Relaxed structures: P6/mmm YB2(10-10) on Pnma Cd2GeAs4(100)

8 cells of YB2(10-10) on 1 of Cd2GeAs4(100), with [0001] along [010]; the film is strained by −3.4% and −3.9% in the plane and +1.3% along its normal. The learned potential PET-MAD placed the film on the substrate, for up to three pairs of terminations. DFT then relaxed up to 6 Å on each side of the interface, with the rest of the substrate held and the rest of the film rigid, and the same atoms of each slab alone.

The strained slab of P6/mmm YB2(10-10) alone (80 B and 40 Y atoms), relaxed in r2SCAN+rVV10:
120
Lattice="7.4164 0 0 0 12.7301 0 0 0 26.88" pbc="T T F"
Y 1.688 4.93 6.913
Y 1.687 11.294 6.911
B 0.439 0.982 7.085
B 0.514 2.73 7.081
B 0.44 7.343 7.087
B 0.516 9.091 7.08
B 3.875 3.961 7.479
B 3.874 10.325 7.478
Y 6.095 5.173 7.632
Y 6.09 11.54 7.63
Y 5.753 2.027 7.68
Y 5.756 8.391 7.682
Y 2.675 1.731 7.788
Y 2.676 8.098 7.788
B 3.644 5.283 8.489
B 3.641 11.647 8.491
B 0.543 0.343 8.722
B 0.541 3.405 8.729
B 0.544 6.708 8.726
B 0.541 9.77 8.726
B 4.382 3.622 9.045
B 4.38 9.988 9.044
B 4.414 0.3 9.102
B 4.415 6.665 9.103
B 0.561 5.061 9.398
B 0.562 11.425 9.389
B 0.619 1.888 9.69
B 0.619 8.253 9.692
B 4.332 1.883 9.95
B 4.459 5.114 10.036
B 4.332 8.25 9.95
B 4.459 11.479 10.036
Y 2.428 0.27 10.71
Y 2.415 3.541 10.661
Y 2.429 6.636 10.71
Y 2.414 9.908 10.661
Y 6.287 0.307 10.776
Y 6.265 3.481 10.767
Y 6.286 6.673 10.778
Y 6.266 9.848 10.766
B 0.683 1.901 11.803
B 4.338 1.908 11.787
B 4.364 5.087 11.819
B 0.683 8.266 11.802
B 4.338 8.274 11.787
B 4.364 11.452 11.819
B 0.646 5.076 11.902
B 0.647 11.441 11.906
B 0.653 0.312 12.708
B 4.361 0.312 12.708
B 0.653 3.495 12.708
B 4.361 3.495 12.708
B 0.653 6.677 12.708
B 4.361 6.677 12.708
B 0.653 9.86 12.708
B 4.361 9.86 12.708
Y 2.507 1.903 13.691
Y 6.215 1.903 13.691
Y 2.507 5.085 13.691
Y 6.215 5.085 13.691
Y 2.507 8.268 13.691
Y 6.215 8.268 13.691
Y 2.507 11.45 13.691
Y 6.215 11.45 13.691
B 0.653 0.313 14.673
B 4.362 0.313 14.673
B 0.653 3.495 14.673
B 4.362 3.495 14.673
B 0.653 6.678 14.673
B 4.362 6.678 14.673
B 0.653 9.86 14.673
B 4.362 9.86 14.673
B 0.653 1.903 15.58
B 4.361 1.903 15.58
B 0.653 5.086 15.58
B 4.361 5.086 15.58
B 0.653 8.268 15.58
B 4.361 8.268 15.58
B 0.653 11.451 15.58
B 4.361 11.451 15.58
Y 2.508 0.312 16.613
Y 6.216 0.312 16.613
Y 2.508 3.495 16.613
Y 6.216 3.495 16.613
Y 2.508 6.677 16.613
Y 6.216 6.677 16.613
Y 2.508 9.86 16.613
Y 6.216 9.86 16.613
B 0.653 1.904 17.538
B 4.361 1.904 17.538
B 0.653 5.086 17.538
B 4.361 5.086 17.538
B 0.653 8.269 17.538
B 4.361 8.269 17.538
B 0.653 11.451 17.538
B 4.361 11.451 17.538
B 0.653 0.31 18.401
B 4.361 0.31 18.401
B 0.653 3.492 18.401
B 4.361 3.492 18.401
B 0.653 6.675 18.401
B 4.361 6.675 18.401
B 0.653 9.857 18.401
B 4.361 9.857 18.401
Y 2.505 1.903 19.801
Y 6.213 1.903 19.801
Y 2.505 5.085 19.801
Y 6.213 5.085 19.801
Y 2.505 8.268 19.801
Y 6.213 8.268 19.801
Y 2.505 11.45 19.801
Y 6.213 11.45 19.801
B 0.652 0.312 20.042
B 4.36 0.312 20.042
B 0.652 3.495 20.042
B 4.36 3.495 20.042
B 0.652 6.677 20.042
B 4.36 6.677 20.042
B 0.652 9.86 20.042
B 4.36 9.86 20.042
